Relaxed structures: C2/m Ga2O3(100) on R-3m LiRhO2(10-14)

1 cell of Ga2O3(100) on 1 of LiRhO2(10-14), with [010] along [1-210]; the film is strained by +0.4% and −0.2% in the plane and +0.1% along its normal. The learned potential PET-MAD placed the film on the substrate, for up to three pairs of terminations. DFT then relaxed up to 6 Å on each side of the interface, with the rest of the substrate held and the rest of the film rigid, and the same atoms of each slab alone.

The interface (16 Ga, 9 Li, 42 O and 9 Rh atoms), relaxed in r2SCAN+rVV10:
76
Lattice="3.0343 0 0 0 5.8283 0 0 0 53.76" pbc="T T F"
O 1.513 0.586 6.6
Rh 3.03 1.934 6.555
O 1.513 3.357 6.616
Li 3.031 4.983 6.599
O 0 2.118 8.532
Li 1.505 0.556 8.598
Rh 1.516 3.495 8.656
O 0 4.878 8.718
O 1.519 3.695 10.742
O 1.519 0.66 10.79
Li 3.021 2.197 10.822
Rh 0 5.09 10.756
Rh 1.517 0.844 12.847
Li 1.517 3.758 12.847
O 0 5.278 12.799
O 0 2.237 12.895
O 1.517 1.03 14.899
Rh 0 2.424 14.947
Li 0 5.338 14.947
O 1.517 3.817 14.995
Li 1.517 1.089 17.047
O 0 2.61 16.999
Rh 1.517 4.003 17.047
O 0 5.397 17.095
Li 0 2.656 19.127
O 1.518 4.188 19.097
Rh 0 5.581 19.142
O 1.518 1.142 19.172
Rh 1.518 1.344 21.235
Li 1.518 4.233 21.243
O 0.001 5.779 21.193
O 0.001 2.741 21.325
O 1.518 1.515 23.249
Li 0.001 0 23.341
Rh 0.001 2.884 23.375
O 1.518 4.27 23.528
O 0.001 3.069 25.413
O 0.001 5.715 25.398
Ga 1.518 4.463 25.497
Ga 0.001 1.462 26.346
O 1.519 1.499 27.372
O 1.519 4.364 27.435
Ga 0.002 4.383 28.474
Ga 1.519 1.37 29.295
O 0.002 0.162 29.359
O 0.002 2.791 29.45
O 1.518 1.598 31.268
Ga 0.002 3.03 31.434
O 1.519 4.241 31.367
Ga 1.518 0.019 32.259
O 0 0.058 33.302
O 0 2.881 33.363
Ga 1.517 2.919 34.406
Ga 3.033 5.736 35.231
O 1.515 4.527 35.297
O 1.516 1.34 35.397
O 0.001 0.135 37.215
O 0.002 2.778 37.315
Ga 1.519 1.567 37.382
Ga 0 4.384 38.206
O 1.518 4.423 39.249
O 1.517 1.419 39.311
Ga 0 1.456 40.354
O 3.032 3.064 41.244
Ga 1.515 4.273 41.178
O 3.033 5.705 41.345
O 1.515 1.272 43.233
O 1.515 4.505 43.155
Ga 3.032 0.075 43.359
Ga 1.516 2.892 44.068
O 3.033 2.929 45.083
O 3.034 5.793 45.309
Ga 1.516 5.806 46.374
Ga 3.032 2.901 46.973
O 1.515 1.642 47.227
O 1.517 4.154 47.248

The strained slab of C2/m Ga2O3(100) alone (16 Ga and 24 O atoms), relaxed in r2SCAN+rVV10:
40
Lattice="3.0343 0 0 0 5.8283 0 0 0 35.84" pbc="T T F"
O 0.004 3.141 6.99
O 0.004 5.656 7.011
Ga 1.521 4.396 7.254
Ga 0.004 1.49 7.863
O 1.522 1.503 8.926
O 1.521 4.369 9.142
Ga 0.004 4.404 10.158
Ga 1.521 1.394 10.877
O 0.004 0.197 10.988
O 0.004 2.79 11.071
O 1.521 1.593 12.882
Ga 0.004 3.025 13.049
O 1.522 4.235 12.982
Ga 1.52 0.013 13.873
O 0.003 0.053 14.916
O 0.002 2.876 14.977
Ga 1.52 2.914 16.02
Ga 0.001 5.731 16.845
O 1.518 4.521 16.911
O 1.519 1.334 17.011
O 0.004 0.13 18.83
O 0.005 2.772 18.929
Ga 1.522 1.562 18.996
Ga 0.003 4.379 19.821
O 1.52 1.413 20.925
O 1.52 4.418 20.864
Ga 0.003 1.451 21.968
Ga 1.518 4.268 22.793
O 0.001 3.058 22.859
O 0.001 5.699 22.959
O 1.518 1.266 24.847
O 1.518 4.5 24.769
Ga 0 0.07 24.974
Ga 1.518 2.887 25.682
O 0.001 2.923 26.697
O 0.002 5.788 26.923
Ga 1.519 5.801 27.989
Ga 0.001 2.895 28.587
O 1.518 1.637 28.842
O 1.519 4.149 28.863
